Relaxed point defects in Na8Bi7SbO24 (R3)

Each is one defect in a periodic cell, named by the atoms that it adds and removes. Nearby atoms may have rearranged, and its site needn't be the most stable one. Unless it was free, the lattice is the bulk crystal's, which may come from another functional.

Sb in place of one Na atom (Bi21Na23O72Sb4, charge +1, atomic moments summing to 0.8 μB), loosely relaxed in r2SCAN:
120
Lattice="8.3273 4.8078 0 8.3273 -4.8078 0 0 3.2052 -21.2084" pbc="T T T"
Na 2.755 1.616 -20.733
Na 8.303 1.609 -20.735
Na 13.866 1.61 -20.733
O 9.489 -0.139 -19.66
O 6.218 1.461 -19.65
O 11.775 1.456 -19.66
O 3.689 3.503 -19.658
O 9.233 3.5 -19.667
O 14.791 3.504 -19.664
O 6.71 4.667 -19.654
O 12.264 4.674 -19.666
O 8.993 6.265 -19.654
Bi 8.313 -1.601 -18.659
Bi 11.088 3.208 -18.672
Bi 5.536 3.207 -18.649
Sb 5.537 0.003 -18.406
Sb 11.09 0.003 -18.404
Sb 8.311 4.81 -18.403
O 7.219 -0.264 -17.354
O 10.477 1.592 -17.362
O 1.694 3.486 -17.353
O 12.792 3.486 -17.362
O 9.997 4.543 -17.36
O 7.697 6.397 -17.354
O 4.926 1.588 -17.345
O 7.244 3.487 -17.344
O 4.443 4.542 -17.342
Na 2.761 1.59 -16.403
Na 8.337 1.597 -16.41
Na 13.861 1.621 -16.404
Na 8.321 -1.603 -15.497
Na 5.546 3.2 -15.462
Na 11.096 3.206 -15.526
O 3.683 0.244 -14.424
O 9.24 0.246 -14.411
O 12.234 1.489 -14.42
O 9.047 3.071 -14.417
O 14.589 3.08 -14.405
O 9.455 6.289 -14.411
O 6.649 1.436 -14.308
O 3.466 3.13 -14.313
O 6.527 5.044 -14.311
Bi 5.484 -0.056 -13.433
Bi 11.077 0.073 -13.437
Bi 8.397 4.781 -13.439
Bi 2.768 1.595 -13.025
Bi 8.325 1.605 -13.026
Bi 13.864 1.604 -13.019
O 12.703 0.133 -12.02
O 4.617 1.32 -12.015
O 10.128 1.343 -11.997
O 7.628 3.341 -12.018
O 13.168 3.303 -12.002
O 9.966 4.958 -12.005
O 10.062 -1.533 -11.909
O 7.384 -0.134 -11.913
O 15.839 1.656 -11.911
Na 5.539 3.197 -11.06
Na 11.084 3.2 -11.044
Sb 8.321 -1.608 -10.88
Na 5.465 0.012 -10.184
Na 11.149 0.047 -10.184
Na 8.331 4.73 -10.189
O 9.242 -2.817 -9.406
O 6.817 -1.802 -9.415
O 8.908 -0.205 -9.406
O 3.414 -0.108 -9.254
O 6.489 1.855 -9.258
O 12.067 1.896 -9.261
O 3.9 3.046 -9.252
O 9.461 3.014 -9.257
O 6.229 4.692 -9.257
Bi 2.799 1.596 -8.23
Bi 8.296 1.624 -8.238
Bi 13.852 1.567 -8.238
Bi 5.541 3.201 -7.844
Bi 11.087 3.199 -7.843
Bi 8.319 -1.605 -7.676
O 1.999 0.106 -6.888
O 13.137 0.087 -6.861
O 7.573 0.168 -6.862
O 4.44 1.72 -6.855
O 9.985 1.673 -6.895
O 15.476 1.68 -6.857
O 7.374 2.983 -6.857
O 12.95 2.996 -6.886
O 10.223 -1.859 -6.85
Na 5.522 0.016 -5.708
Na 11.127 -0.008 -5.705
Na 8.3 4.777 -5.707
Na 2.758 1.589 -4.894
Na 8.302 1.609 -4.9
Na 13.849 1.594 -4.901
O 8.988 -3.288 -3.871
O 12.057 -1.353 -3.863
O 6.511 -1.347 -3.875
O 3.876 -0.176 -3.868
O 9.426 -0.174 -3.874
O 14.975 -0.17 -3.862
O 6.218 1.518 -3.861
O 11.768 1.517 -3.866
O 9.285 3.461 -3.868
Bi 8.308 -1.603 -2.803
Bi 5.532 3.203 -2.799
Bi 11.084 3.203 -2.802
Bi 5.533 -0.002 -2.496
Bi 11.084 -0.002 -2.496
Bi 8.308 4.807 -2.495
O 7.621 -3.121 -1.447
O 4.417 -1.439 -1.445
O 9.966 -1.437 -1.444
O 7.337 -0.251 -1.445
O 12.887 -0.251 -1.441
O 1.787 -0.248 -1.447
O 4.846 1.683 -1.444
O 10.394 1.685 -1.448
O 7.193 3.37 -1.442
Na 2.764 1.608 -0.396
Na 8.314 1.605 -0.395
Na 13.866 1.606 -0.397
